Relaxed crystal structures

TiH (Fm-3m), relaxed in r2SCAN:
{"group": "Fm-3m", "cell": {"a": 4.174}, "sites": [["Ti", "4a", 0, 0, 0], ["H", "4b", 0.5, 0.5, 0.5]]}

TiH (F-43m), relaxed in r2SCAN:
{"group": "F-43m", "cell": {"a": 4.322}, "sites": [["Ti", "4a", 0, 0, 0], ["H", "4c", 0.25, 0.25, 0.25]]}

TiH (P63/mmc), relaxed in r2SCAN:
{"group": "P6_3/mmc", "cell": {"a": 2.946, "c": 4.925}, "sites": [["Ti", "2c", "1/3", "2/3", 0.25], ["H", "2a", 0, 0, 0]]}

Ti4H5 (P-43m), relaxed in r2SCAN:
{"group": "P-43m", "cell": {"a": 4.342}, "sites": [["Ti", "4e", 0.2538, 0.2538, 0.2538], ["H", "1a", 0, 0, 0], ["H", "1b", 0.5, 0.5, 0.5], ["H", "3d", 0.5, 0, 0]]}

TiH (P4/nmm), relaxed in r2SCAN:
{"group": "P4/nmm", "origin": 1, "cell": {"a": 2.979, "c": 4.467}, "sites": [["Ti", "2c", 0, 0.5, 0.2738], ["H", "2a", 0, 0, 0]]}

TiH (R-3m), relaxed in r2SCAN:
{"group": "R-3m", "cell": {"a": 3.018, "c": 15.144}, "sites": [["Ti", "3a", 0, 0, 0], ["Ti", "3b", 0, 0, 0.5], ["H", "6c", 0, 0, 0.3771]]}

TiH (P-3m1), relaxed in r2SCAN:
{"group": "P-3m1", "cell": {"a": 3.007, "c": 7.434}, "sites": [["Ti", "1a", 0, 0, 0], ["Ti", "2d", "1/3", "2/3", 0.345], ["H", "2d", "1/3", "2/3", 0.0913], ["H", "1b", 0, 0, 0.5]]}

Ti4H5 (R-3m), relaxed in r2SCAN:
{"group": "R-3m", "cell": {"a": 3.027, "c": 30.157}, "sites": [["Ti", "6c", 0, 0, 0.1223], ["Ti", "6c", 0, 0, 0.3711], ["H", "3a", 0, 0, 0], ["H", "6c", 0, 0, 0.1875], ["H", "6c", 0, 0, 0.4338]]}

Ti4H5 (R-3m), relaxed in r2SCAN:
{"group": "R-3m", "cell": {"a": 2.977, "c": 29.808}, "sites": [["Ti", "6c", 0, 0, 0.1209], ["Ti", "6c", 0, 0, 0.2942], ["H", "3a", 0, 0, 0], ["H", "6c", 0, 0, 0.1865], ["H", "6c", 0, 0, 0.4161]]}

TiH (Fm-3m), relaxed in r2SCAN:
{"group": "Fm-3m", "cell": {"a": 8.607}, "sites": [["Ti", "8c", 0.25, 0.25, 0.25], ["Ti", "24e", 0.2641, 0, 0], ["H", "32f", 0.1235, 0.1235, 0.1235]]}

TiH (Fm-3m), relaxed in r2SCAN:
{"group": "Fm-3m", "cell": {"a": 8.611}, "sites": [["Ti", "4a", 0, 0, 0], ["Ti", "4b", 0.5, 0.5, 0.5], ["Ti", "24d", 0, 0.25, 0.25], ["H", "32f", 0.1259, 0.1259, 0.1259]]}

TiH (Ibam), relaxed in r2SCAN:
{"group": "Ibam", "cell": {"a": 6.406, "b": 7.8, "c": 6.312}, "sites": [["Ti", "4c", 0, 0, 0], ["Ti", "4d", 0.5, 0, 0], ["Ti", "8e", 0.25, 0.25, 0.25], ["H", "8g", 0, 0.1312, 0.25], ["H", "8j", 0.2498, 0.1228, 0]]}

TiH (C2/m), relaxed in r2SCAN:
{"group": "C2/m", "cell": {"a": 4.999, "b": 3.15, "c": 5.108, "beta": 99.26}, "sites": [["Ti", "2a", 0, 0, 0], ["Ti", "2d", 0, 0.5, 0.5], ["H", "4i", 0.3667, 0, 0.1357]]}

TiH (Ibam), relaxed in PBEsol:
{"group": "Ibam", "cell": {"a": 6.647, "b": 7.212, "c": 6.332}, "sites": [["Ti", "4c", 0, 0, 0], ["Ti", "4d", 0.5, 0, 0], ["Ti", "8e", 0.25, 0.25, 0.25], ["H", "8g", 0, 0.1404, 0.25], ["H", "8j", 0.2491, 0.1158, 0]]}

TiH (P-42m), relaxed in PBEsol:
{"group": "P-42m", "cell": {"a": 4.636, "c": 3.532}, "sites": [["Ti", "4n", 0.2515, 0.2515, 0.2456], ["H", "1a", 0, 0, 0], ["H", "1b", 0.5, 0.5, 0.5], ["H", "2f", 0.5, 0, 0.5]]}

TiH (Cccm), relaxed in PBEsol:
{"group": "Cccm", "cell": {"a": 4.67, "b": 3.487, "c": 9.31}, "sites": [["Ti", "4c", 0, 0, 0], ["Ti", "4b", 0, 0.5, 0.25], ["H", "8k", 0.25, 0.25, 0.1248]]}

TiH (Pnma), relaxed in PBEsol:
{"group": "Pnma", "cell": {"a": 6.511, "b": 3.329, "c": 3.481}, "sites": [["Ti", "4c", 0.1275, 0.25, 0.2582], ["H", "4c", 0.88, 0.25, -0.0149]]}

TiH (P-42m), relaxed in r2SCAN:
{"group": "P-42m", "cell": {"a": 4.386, "c": 4.133}, "sites": [["Ti", "4n", 0.2553, 0.2553, 0.2365], ["H", "1a", 0, 0, 0], ["H", "1b", 0.5, 0.5, 0.5], ["H", "2f", 0.5, 0, 0.5]]}

TiH (I-4m2), relaxed in PBEsol:
{"group": "I-4m2", "cell": {"a": 3.323, "c": 3.434}, "sites": [["Ti", "2a", 0, 0, 0], ["H", "2c", 0, 0.5, 0.25]]}

TiH (Cccm), relaxed in r2SCAN:
{"group": "Cccm", "cell": {"a": 4.586, "b": 3.702, "c": 13.882}, "sites": [["Ti", "4e", 0.25, 0.25, 0], ["Ti", "8k", 0.25, 0.25, 0.3335], ["H", "8i", 0, 0, 0.083], ["H", "4b", 0, 0.5, 0.25]]}
